Relaxed crystal structures

Ga3Mo4Te11 (P321), relaxed in r2SCAN+rVV10:
{"group": "P321", "cell": {"a": 7.078, "c": 23.408}, "sites": [["Ga", "6g", 0.3331, 0.0001, 0.0519], ["Te", "6g", 0.6658, -0.0008, 0.1055], ["Mo", "2d", "2/3", "1/3", 0.3481], ["Mo", "6g", 0.1681, 0.3338, 0.348], ["Te", "2d", "1/3", "2/3", 0.2709], ["Te", "6g", 0.3333, 0.1647, 0.2714], ["Te", "2d", "1/3", "2/3", 0.4249], ["Te", "6g", 0.3332, 0.1657, 0.4248]]}
